Relaxed surfaces of TlBiS2 (R-3m)

Miller indices refer to the conventional cell with roughly a = 4.1 Å, c = 22.2 Å. A slab's termination, or an adsorbate's site, needn't be the most stable one. Unless it was free, the lattice is the bulk crystal's, which may come from another functional.

A (0001) slab (4 Bi, 8 S and 4 Tl atoms), relaxed in r2SCAN:
16
Lattice="4.1209 0 0 0 7.1376 0 0 0 29.3194" pbc="T T F"
Tl 0 0.046 7.551
S 2.06 6.043 9.335
S 0 2.298 9.414
Bi 2.06 1.203 10.912
Bi 0 4.771 10.968
S 2.06 3.649 12.473
S 0 7.045 12.538
Tl 2.06 5.976 14.612
Tl 0 2.351 14.708
S 2.06 1.282 16.781
S 0 4.678 16.846
Bi 2.06 3.556 18.351
Bi 0 7.124 18.407
S 2.06 6.029 19.905
S 0 2.285 19.985
Tl 2.06 1.143 21.768

A (0001) slab (2 Bi, 4 S and 2 Tl atoms), relaxed in r2SCAN with the first 3 atoms held:
8
Lattice="4.1209 0 0 -2.0605 3.5688 0 0 0 27.1688" pbc="T T F"
Bi 2.06 1.19 10.945
S 0 0 12.509
Tl 0 2.379 14.66
Tl 0 0 7.433
S 0 2.379 9.152
S 2.06 1.19 16.362
Bi 0 0 18.187
S 0 2.379 19.552

A (10-17) slab (14 Bi, 28 S and 14 Tl atoms), relaxed in r2SCAN:
56
Lattice="8.2418 0 0 -2.0605 11.1599 0 0 0 31.0916" pbc="T T F"
Tl 6.169 10.89 7.369
S -0.109 8.863 8.109
S 4.214 8.861 8.128
Bi 2.049 6.749 8.616
Bi 6.176 6.954 8.618
S 0.06 5.023 9.037
S 4.045 5.034 9.039
Tl 2.071 2.724 9.542
Tl 6.16 2.727 9.659
S -0.027 0.373 10.329
S 4.138 0.356 10.36
Bi 0.013 9.656 10.663
Bi 4.102 9.657 10.681
S 2.037 7.67 11.049
S 6.195 7.64 11.114
Tl 0.004 5.344 12.037
Tl 4.111 5.358 12.045
S 6.174 3.025 12.747
S 2.064 3.011 12.751
Bi 4.119 1.054 13.142
Bi -0.001 1.069 13.195
S -0.009 10.32 13.6
S 4.125 10.325 13.631
Tl 2.066 7.969 14.368
Tl 6.176 7.987 14.371
S 4.123 5.659 15.249
S -0.001 5.677 15.261
Bi 2.081 3.732 15.531
Bi 6.161 3.749 15.56
S 0.001 1.804 15.831
S 4.119 1.821 15.843
Tl 0.005 10.653 16.721
Tl 4.115 10.672 16.723
S 2.056 8.316 17.461
S 6.19 8.321 17.491
Bi 0.001 6.412 17.896
Bi 4.123 6.427 17.95
S 2.068 4.456 18.345
S 6.177 4.47 18.341
Tl 4.131 2.123 19.047
Tl -0.004 2.137 19.054
S -0.014 11 19.978
S 4.145 10.97 20.042
Bi 2.079 8.984 20.411
Bi 6.168 8.985 20.428
S 4.104 7.124 20.731
S 0.027 7.108 20.763
Tl 2.082 4.754 21.433
Tl 6.171 4.756 21.55
S 4.197 2.446 22.052
S -0.06 2.458 22.055
Bi 2.066 0.526 22.473
Bi 6.193 0.731 22.475
S 1.968 9.78 22.963
S 6.291 9.778 22.983
Tl 0.012 7.751 23.723
